Relaxed structures: amorphous Si49B21Al15Ti15 oxide

A learned potential made each cell by melting and quenching, and DFT then relaxed it at 0 K.

A cell of the glass, with its volume free (Al5B7O62Si17Ti5), relaxed in r2SCAN+rVV10:
96
Lattice="10.9969 0 0 0 10.9969 0 0 0 10.9969" pbc="T T T"
O 4.941 10.696 0.036
O 2.275 3.723 0.078
Al 8.977 10.555 0.101
O 9.876 9.015 0.341
O 5.55 6.151 0.466
B 0.282 1.005 0.631
O 9.962 0.832 0.727
Si 9.827 4.487 1.238
O 10.278 6.054 1.196
O 7.682 10.239 1.217
Si 2.968 3.866 1.516
O 8.213 4.506 1.464
Ti 9.54 7.712 1.495
B 7.152 9.091 1.543
O 7.672 7.832 1.552
Si 4.819 10.509 1.621
O 4.202 2.821 1.682
O 3.53 5.344 1.838
O 0.949 1.094 1.921
O 3.285 10.206 1.876
Si 5.06 5.832 1.967
O 5.812 9.218 2.104
O 10.397 3.555 2.41
O 5.471 0.731 2.46
O 6.003 4.751 2.688
Al 2.171 0.096 2.841
O 1.983 3.557 2.756
Si 7.584 4.599 2.939
Si 4.494 1.895 2.985
Al 10.82 2.053 3.112
O 5.048 6.979 3.136
O 9.723 7.986 3.326
O 3.143 1.322 3.609
O 9.822 0.833 3.819
O 7.774 3.247 3.807
O 8.245 5.816 3.782
Ti 5.717 8.408 3.869
O 1.662 10.007 4.08
O 5.216 2.693 4.243
Si 1.9 3.788 4.344
Si 8.738 7.24 4.38
O 4.308 9.349 4.391
O 2.474 7.515 4.487
O 1.536 5.327 4.565
O 7.382 8.131 4.647
O 0.7 2.717 4.746
Si 2.725 9.1 4.846
B 1.756 6.555 5.102
Si 9.022 0.724 5.206
O 7.393 0.865 5.182
O 3.206 3.533 5.296
Ti 7.179 2.714 5.406
B 4.479 3.072 5.363
O 9.598 6.897 5.753
O 9.282 2.144 6.007
O 9.598 10.555 6.151
O 1.209 6.821 6.328
Al 10.932 2.564 6.419
O 7.66 4.184 6.356
O 2.8 9.4 6.431
O 5.256 2.991 6.479
Si 10.758 7.225 6.867
O 4.196 0.623 7.018
O 10.728 4.197 7.013
O 5.397 9.111 6.955
Si 4.053 10.039 7.255
O 10.757 8.692 7.444
Ti 8.608 5.203 7.51
O 0.75 1.567 7.603
O 7.706 6.653 7.632
Si 9.626 9.84 7.607
Al 4.586 2.072 7.885
O 8.2 9.234 7.933
B 0.309 4.957 7.983
O 10.531 6.156 8.116
Ti 6.607 8.222 8.05
O 3.512 3.092 8.77
O 1.333 4.628 8.767
O 5.512 6.869 8.813
O 3.705 9.882 8.839
O 10.199 10.764 8.845
O 6.023 1.671 8.851
Si 0.004 1.196 8.985
O 9.803 2.305 9.058
O 8.59 4.325 9.11
B 6.926 1.012 9.431
Si 2.702 4.217 9.564
O 6.229 9.192 9.56
B 9.486 3.469 9.687
O 3.513 5.586 9.818
O 7.897 0.449 9.96
Si 4.697 9.447 10.018
Si 4.678 6.648 10.156
O 0.896 1.127 10.39
O 4.093 8.094 10.69
O 10.159 3.781 10.824

A cell of the glass, with its volume free (Al6B8O65Si17Ti5), relaxed in r2SCAN+rVV10:
101
Lattice="10.8466 0 0 0 10.8466 0 0 0 10.8466" pbc="T T T"
Si 8.508 1.215 0.056
O 1.543 0.913 0.156
O 6.708 4.86 0.529
B 1.395 10.484 0.631
Si 6.367 10.135 0.748
O 0.348 6.933 0.752
O 7.704 2.305 0.881
O 9.785 0.8 0.999
Si 9.777 7.663 1.003
O 2.254 3.149 1.125
O 3.327 6.573 1.066
O 5.253 0.295 1.323
Al 6.522 3.35 1.461
O 8.71 6.526 1.536
Ti 1.731 6.55 1.828
O 4.986 2.766 1.94
O 7.192 9.572 2.05
O 1.43 10.215 2.003
O 9.836 8.751 2.206
B 10.272 1.026 2.262
Ti 7.291 5.933 2.361
Si 4.712 1.288 2.466
Si 1.996 2.339 2.522
O 0.45 1.878 2.551
O 3.09 1.099 2.691
O 6.141 7.262 2.738
O 1.138 5.148 2.762
O 7.06 4.108 2.973
O 3.922 8.969 3.06
Ti 8.587 9.605 3.227
O 9.637 0.417 3.325
O 1.702 7.751 3.264
Ti 2.281 9.734 3.515
Si 5.117 8.094 3.751
O 5.428 0.912 3.853
O 2.295 3.192 3.862
Si 1.481 4.544 4.225
O 8.266 5.755 4.17
B 0.658 7.969 4.186
O 10.681 6.95 4.54
O 7.78 0.078 4.592
Al 7.658 4.099 4.647
O 4.604 6.847 4.638
O 8.499 8.326 4.574
O 0.71 9.244 4.602
O 5.819 9.218 4.708
Si 6.195 10.798 4.896
O 0.102 4.189 4.96
Si 9.128 6.897 5.002
O 8.968 2.925 5.08
O 2.372 5.557 5.064
Al 9.236 1.024 5.18
O 2.85 10.464 5.298
O 0.189 1.028 5.383
B 10.132 3.472 5.75
Si 3.566 6.351 5.78
O 6.535 4.121 5.933
O 5.962 0.602 6.339
Ti 1.527 0.666 6.43
O 9.059 6.313 6.523
O 3.017 7.656 6.527
Al 3.291 9.349 6.665
O 4.279 5.291 6.788
O 8.871 0.769 6.88
O 2.143 2.314 6.899
O 10.311 3.302 7.075
Si 5.842 4.975 7.098
O 6.548 6.472 7.114
B 5.304 0.196 7.454
O 4.731 9.816 7.5
O 1.438 4.644 7.594
Si 8.022 6.719 7.737
O 1.967 9.988 7.665
Si 0.921 2.945 7.851
O 0.369 1.284 8.055
O 8.433 8.235 8.056
Si 9.639 0.825 8.26
O 5.171 1.14 8.458
B 2.085 5.243 8.49
O 6.025 4.354 8.618
O 0.258 7.964 8.655
O 9.827 10.227 8.939
Si 9.683 8.642 9.018
Al 1.63 8.976 9.072
O 8.024 5.878 9.156
B 4.216 1.064 9.423
O 2.723 5.845 9.373
O 8.998 1.74 9.452
O 1.208 3.134 9.491
O 3.389 8.419 9.623
Si 6.576 5.384 9.79
O 3.602 2.189 9.886
O 5.493 6.542 9.907
O 3.791 10.699 9.906
B 4.275 9.442 10.014
Al 3.869 6.818 10.285
O 9.172 8.28 10.518
Si 2.125 2.338 10.564
O 7.478 10.812 10.643
O 5.436 9.124 10.685
O 1.197 9.464 10.659

A cell of the glass, with its volume free (Al5B7O66Si18Ti6), relaxed in r2SCAN+rVV10:
102
Lattice="11.3513 0 0 0 11.3513 0 0 0 11.3513" pbc="T T T"
O 10.876 4.785 0.199
O 2.327 5.323 0.342
O 3.689 0.303 0.428
Ti 4.862 10.21 0.356
Si 2.274 10.828 0.475
O 2.183 2.463 0.718
O 7.719 3.87 0.802
Si 9.792 9.911 1.103
O 6.643 5.959 1.205
O 10.614 8.507 1.202
Ti 0.851 5.132 1.367
O 8.267 9.756 1.499
B 7.289 4.87 1.684
O 5.663 10.343 1.872
B 2.31 2.93 1.992
O 1.801 10.669 1.978
O 10.557 10.941 2.124
O 1.315 3.76 2.452
O 0.369 6.49 2.487
O 3.4 2.615 2.749
Si 10.93 7.865 2.661
Al 7.167 10.228 2.734
O 7.525 4.71 3.027
Si 0.532 10.526 2.961
O 9.493 7.761 3.403
O 0.444 8.986 3.474
O 7.687 0.225 3.608
O 7.095 8.861 4.03
O 0.782 0.132 4.215
O 9.063 2.318 4.305
Si 3.736 2.579 4.331
Si 8.075 4.986 4.518
B 10.022 3.248 4.587
O 9.661 4.572 4.58
Si 8.439 7.963 4.591
O 5.196 10.121 4.596
O 3.974 1.046 4.747
O 5.102 3.357 4.682
Si 8.184 1.079 4.837
O 11.291 2.853 4.839
B 5.865 8.964 4.858
O 7.894 6.524 4.961
O 2.534 3.261 5.173
Si 4.219 11.027 5.552
O 6.921 1.634 5.704
O 7.301 4.196 5.695
O 5.547 8.027 5.702
O 2.72 10.384 5.7
Si 1.317 11.181 5.719
O 9.075 8.802 5.814
O 9.101 0.177 5.855
Si 1.16 2.803 5.87
Si 6.175 3.066 5.868
O 1.407 1.281 6.427
O 0.21 10.26 6.47
Ti 9.823 10.175 6.752
O 4.874 11.179 6.997
O 0.798 3.74 7.136
O 5.429 3.067 7.319
Al 4.995 7.452 7.255
O 3.284 7.21 7.383
O 6.085 6.141 7.643
O 0.533 7.006 7.695
O 8.785 6.601 7.881
O 10.324 2.121 8.037
Si 2.013 6.909 8.312
Al 10.324 7.209 8.448
O 5.46 8.802 8.377
O 9.374 0.021 8.546
Si 0.046 3.286 8.486
Si 7.408 6.132 8.534
O 10.02 9.028 8.482
Al 4.465 10.732 8.606
B 9.527 1.402 8.868
Ti 4.854 2.636 8.983
O 2.269 5.448 9.041
O 3.003 9.905 8.989
O 3.84 1.134 9.127
O 10.621 4.487 9.205
O 7.595 4.702 9.356
O 1.113 2.582 9.471
Si 9.298 10.037 9.54
O 2.04 7.852 9.692
Si 6.347 8.871 9.741
O 7.81 9.552 9.736
O 6.992 7.18 9.809
B 2.633 9.025 9.909
O 8.926 1.932 9.951
O 3.608 3.524 10.047
O 5.6 10.551 10.03
O 6.207 2.402 10.111
O 10.444 6.655 10.114
Si 3.189 5.119 10.328
B 10.657 5.353 10.303
Ti 2.37 1.776 10.421
Ti 7.748 3.286 10.448
O 4.575 5.889 10.467
O 1.363 0.218 10.743
O 10.004 10.392 10.917
Al 5.917 6.662 11.184
O 5.577 8.429 11.195
O 2.877 9.356 11.325

A cell of the glass, with its volume free (Al5B7O62Si17Ti5), relaxed in r2SCAN+rVV10:
96
Lattice="10.9116 0 0 0 10.9116 0 0 0 10.9116" pbc="T T T"
Si 6.82 1.935 0.226
Ti 8.898 8.378 0.162
Al 0.914 6.926 0.335
O 5.252 2.06 0.416
Si 3.987 3.087 0.466
O 9.7 1.712 0.557
O 9.457 9.904 0.785
O 3.821 7.485 1.039
O 5.309 9.928 0.985
O 2.821 2.166 1.148
O 2.712 10.339 1.138
O 4.257 4.448 1.239
O 6.308 6.413 1.384
O 7.463 2.228 1.673
O 8.268 7.677 1.727
Al 3.993 9.164 1.777
Si 9.065 2.358 1.904
Al 4.614 5.973 1.909
Si 2.631 0.842 2.024
O 1.051 6.577 1.992
O 9.37 3.929 2.112
B 7.495 6.639 2.131
O 1.154 0.865 2.617
B 0.713 5.599 2.836
O 1.561 4.501 2.957
O 3.825 0.619 3.091
O 7.817 5.801 3.125
O 9.595 1.532 3.179
O 4.097 8.793 3.436
Si 9.09 4.829 3.467
O 10.472 5.664 3.604
O 4.541 6.201 3.595
Si 0.139 1.257 3.81
Si 1.82 3.765 4.372
Si 4.351 7.564 4.435
B 3.893 0.5 4.46
O 3.308 3.13 4.479
O 0.736 2.565 4.57
O 8.655 3.922 4.703
O 10.901 10.891 4.768
O 2.887 10.723 5.086
O 4.837 1.213 5.16
O 5.709 7.898 5.305
O 3.068 7.334 5.441
O 1.75 4.919 5.486
Si 4.247 2.627 5.72
O 5.413 3.705 6.062
Si 2.582 6.038 6.318
B 2.723 10.156 6.32
Si 0.067 10.573 6.335
Al 8.828 4.19 6.393
O 9.374 5.866 6.48
B 5.231 4.967 6.571
O 6.324 5.798 6.739
Si 6.309 7.439 6.739
O 9.732 9.652 6.731
O 1.468 9.851 6.765
O 3.964 5.391 6.892
O 3.327 2.325 7.024
O 0.037 1.061 7.107
O 10.418 3.668 7.066
O 3.805 9.913 7.105
O 7.706 8.109 7.196
O 1.516 6.409 7.453
O 7.836 3.472 7.655
Ti 10.637 5.887 7.691
Si 9.074 8.701 7.85
O 5.262 7.939 7.87
Si 10.662 2.373 7.977
O 10.09 7.544 8.319
Si 4.453 9.218 8.379
Ti 2.749 2.148 8.742
O 9.274 1.948 8.842
B 8.116 2.811 8.77
O 1.015 2.636 8.933
O 8.901 9.568 9.249
O 5.445 10.21 9.182
O 2.891 0.439 9.313
O 10 5.061 9.29
O 3.389 8.6 9.53
O 3.601 3.309 9.82
O 0.352 0.076 9.944
O 7.338 2.852 9.909
O 4.924 6.394 9.931
B 9.344 5.946 10.049
O 8.01 6.224 10.054
Ti 9.554 0.29 10.346
O 2.195 6.247 10.275
Si 3.536 7.087 10.32
Ti 1.877 10.074 10.289
Al 6.474 6.801 10.534
O 6.955 8.54 10.528
Si 6.201 10.008 10.599
O 7.246 0.375 10.693
O 1.078 8.613 10.844
O 10.083 6.794 10.902

A cell of the glass, with its volume free (Al6B8O65Si17Ti5), relaxed in r2SCAN+rVV10:
101
Lattice="10.9257 0 0 0 10.9257 0 0 0 10.9257" pbc="T T T"
O 5.544 6.797 0.017
O 3.094 0.58 0.056
Si 9.665 9.303 0.206
O 8.513 8.355 0.836
O 1.765 7.048 1.243
O 4.898 10.611 1.345
O 9.909 10.427 1.4
Si 5.815 6.83 1.611
O 0.348 2.646 1.914
O 7.097 5.862 1.934
O 8.775 3.833 2.021
O 6.355 8.35 1.987
B 7.756 8.654 1.99
B 8.854 0.075 2.057
Al 3.336 0.16 2.192
O 1.828 10.207 2.193
O 7.696 10.219 2.213
O 2.644 1.81 2.319
O 4.534 6.417 2.422
O 8.934 1.317 2.545
B 1.351 1.949 2.5
O 10.71 6.725 2.508
B 1.133 6.931 2.48
Si 9.77 2.707 2.622
Si 7.671 4.698 2.86
Al 5.939 10.53 2.862
O 5.946 1.319 3.133
B 1.015 10.488 3.183
O 8.335 8.069 3.325
O 6.487 3.848 3.523
O 0.763 0.966 3.559
O 1.887 7.021 3.6
O 4.167 10.331 3.679
Al 3.515 6.471 3.807
Al 9.783 6.681 3.946
O 0.485 9.593 4.011
O 8.568 5.33 4.134
Si 5.941 2.477 4.216
O 10.088 3.032 4.154
O 6.472 9.701 4.437
O 3.389 5.039 4.724
Si 7.911 8.969 4.658
B 10.305 9.283 4.698
O 1.829 2.861 4.837
O 4.322 7.716 4.806
O 9.167 10.05 4.757
O 4.484 2.701 4.91
O 10.23 7.967 5.087
Si 0.982 1.552 5.175
Ti 4.61 9.323 5.192
Si 3.214 3.609 5.336
Al 9.667 4.294 5.253
O 10.743 5.68 5.319
O 6.971 2.117 5.438
O 1.874 0.325 5.735
O 7.855 8.1 6.021
O 10.756 1.602 6.274
Ti 0.488 7.093 6.482
O 9.303 3.457 6.727
O 0.687 9.01 6.784
O 3.309 9.506 6.789
O 2.943 3.639 6.945
O 5.646 9.106 6.925
Si 1.802 10.135 6.915
O 4.969 0.731 7.041
Ti 6.633 1.337 7.033
B 9.836 2.27 7.068
O 2.177 6.733 7.157
O 7.623 10.752 7.433
Ti 7.339 8.985 7.538
O 10.346 6.622 7.856
Al 4.574 10.169 7.861
O 9.492 1.578 8.204
Si 2.192 3.942 8.332
O 0.588 4.291 8.254
O 1.833 10.853 8.38
O 6.755 2.429 8.459
O 4.599 7.077 8.507
Si 3.024 6.679 8.565
Si 10.484 5.383 8.93
O 6.874 5.649 8.943
O 2.96 5.141 9.09
O 6.94 8.181 9.107
O 2.306 2.597 9.225
O 9.061 4.755 9.345
Si 5.962 6.912 9.402
O 4.881 10.257 9.535
Si 9.478 0.864 9.643
B 7.711 4.785 9.591
O 2.261 7.625 9.646
Ti 1.741 1.032 9.798
O 9.26 10.159 9.776
Si 6.926 2.364 10.062
O 0.018 1.158 10.306
O 0.256 5.978 10.257
O 8.239 1.488 10.488
O 7.156 3.899 10.5
O 5.612 1.657 10.701
Si 1.094 7.284 10.736
Si 4.712 0.318 10.772
O 0.101 8.564 10.768

A cell of the glass, with its volume free (Al5B7O64Si17Ti6), relaxed in r2SCAN+rVV10:
99
Lattice="11.0895 0 0 0 11.0895 0 0 0 11.0895" pbc="T T T"
Ti 2.232 6.689 0.024
O 0.775 10.511 0.333
O 6.921 9.766 0.386
O 4.288 11.08 0.385
O 9.742 2.622 0.549
O 3.215 8.375 0.65
Ti 2.753 10.215 0.649
B 10.793 5.568 0.767
O 7.193 2.983 0.908
Al 4.734 7.459 0.894
O 1.027 5.819 1.042
O 9.846 8.278 1.197
Al 10.372 9.951 1.22
O 3.765 6.026 1.406
O 10.017 4.935 1.692
O 7.616 0.588 2.037
Si 10.042 3.341 1.992
O 6.022 7.755 2.045
Ti 6.814 10.037 2.227
Si 7.478 2.184 2.316
O 2.414 10.636 2.311
O 0.383 2.992 2.638
O 8.081 6.62 2.621
B 6.713 6.667 2.573
Si 9.098 7.871 2.562
O 8.813 2.866 2.94
O 10.445 10.5 2.866
Ti 4.254 5.183 3.023
O 6.015 5.577 3.024
O 8.139 9.145 2.972
O 6.293 2.288 3.348
O 4.047 3.441 3.528
O 5.595 10.09 3.598
O 10.243 7.951 3.72
Al 1.957 11.021 3.933
Si 0.832 2.914 4.213
Si 10.424 9.528 4.167
Si 5.04 2.432 4.316
O 1.674 1.563 4.376
O 3.577 5.926 4.49
O 4.316 1.009 4.584
O 1.507 4.342 4.693
O 0.831 9.82 4.744
O 3.178 9.826 4.704
Si 4.65 10.524 4.818
O 10.538 2.745 5.046
Si 2.221 5.647 5.401
O 1.569 7.124 5.393
O 9.426 9.743 5.415
Al 1.993 8.775 5.626
O 5.647 2.938 5.731
B 8.72 8.753 6.07
O 10.12 5.008 6.23
Si 9.843 3.404 6.326
O 5.095 10.229 6.338
O 8.246 3.193 6.389
O 9.314 7.561 6.409
O 7.432 9.008 6.385
O 7.119 0.895 6.73
Si 6.839 2.513 6.764
O 2.537 5.27 6.943
Si 9.707 6.218 7.205
O 2.159 9.388 7.207
Ti 6.616 10.37 7.308
O 1.58 0.97 7.597
O 10.554 2.725 7.615
O 8.478 5.706 8.129
O 6.286 2.953 8.21
O 10.969 6.549 8.184
Si 1.762 10.534 8.213
Si 0.783 2.184 8.368
Si 2.778 4.655 8.416
O 4.327 4.206 8.459
B 4.978 3.022 8.678
O 1.758 3.422 8.658
O 8.254 9.925 8.663
O 0.275 10.203 8.849
O 7.09 7.946 9.016
B 8.291 8.57 9.044
O 5.913 10.771 9.088
O 4.375 2.001 9.304
B 8.014 5.142 9.28
O 9.451 8.114 9.528
O 2.835 10.634 9.46
O 8.504 3.961 9.731
O 2.575 5.703 9.654
Si 10.721 7.135 9.675
Al 4.403 0.354 9.75
O 0.247 1.53 9.777
B 6.46 6.983 9.796
O 7.897 1.475 10.025
O 7.011 5.742 9.991
Si 10.985 0.002 10.141
Ti 7.565 10.815 10.176
O 0.97 7.776 10.315
O 5.31 7.307 10.389
O 10.249 5.922 10.658
Si 8.327 2.81 10.823
O 9.557 10.737 10.884
